Orthorhombic Nb2V2PdIn from first principles

This crystal was built from Nb4PdIn (Cmmm; itself a constructed crystal) by making a 2 + 2 superlattice of Nb and V (001) planes (on the ordered crystal's own axes).

We optimised the atoms and lattice with plane-wave r2SCAN in VASP, keeping the symmetry. We then ran BEEF-vdW (VASP) on the result. For comparison we relaxed it with PBEsol (Quantum ESPRESSO) and the machine-learned potential PET-OMAD-S.

Computing times, on virtual CPUs of a shared Intel Xeon server
Method | k-points | One run
r2SCAN (VASP) | 9×9×4 | not given
PBEsol (Quantum ESPRESSO) | 9×9×4 | 4 min on 16 CPUs
BEEF-vdW (VASP) | 9×9×4 | not given
PET-OMAD-S | n/a | under 1 s on 1 CPU
One run is the wall time to compute the 12-atom cell from scratch, at fixed geometry with those k-points, plus any analysis of its bands, orbitals and charges, which differs between methods.

BEEF-vdW is a GGA with nonlocal correlation for dispersion forces, fitted with surface chemistry in mind. The density of states is a broadened average over interpolated bands, and can be 20% or more from the value at the Fermi level itself.

The crystal is orthorhombic (Cmm2). Its primitive cell in POSCAR format:
Nb2V2PdIn
1.0
0.8031 -3.271 0
-6.2611 -3.2714 0
0 0 -8.4913
V Nb Pd In
4 4 2 2
Direct
0.3283 0.3435 0.9877
0.6717 0.6565 0.9877
0.1757 0.6486 0.7617
0.8243 0.3514 0.7617
0.3314 0.3372 0.5094
0.6686 0.6628 0.5094
0.1713 0.6573 0.2378
0.8287 0.3427 0.2378
0 0 0.9997
0 0 0.5033
0.5 0 0.7551
0.5 0 0.2487

At 0 K, PET-OMAD-S finds it unstable, with imaginary vibration in a supercell of 24 atoms (down to 27i cm⁻¹).

Method | Formation energy (eV/atom) | Volume per atom (Å³) | Bulk modulus (GPa) | Density of states within 0.4 eV of E_F (states/eV per atom)
r2SCAN | −0.154 | 16.35 | n/a | 0.76
PBEsol | −0.135 | 15.92 | n/a | 0.83
PET-OMAD-S | −0.105 | 15.94 | 158 | n/a
BEEF-vdW | n/a | n/a | n/a | 0.86

It has no band gap in r2SCAN, and the states at the Fermi level are mainly V d and Nb d.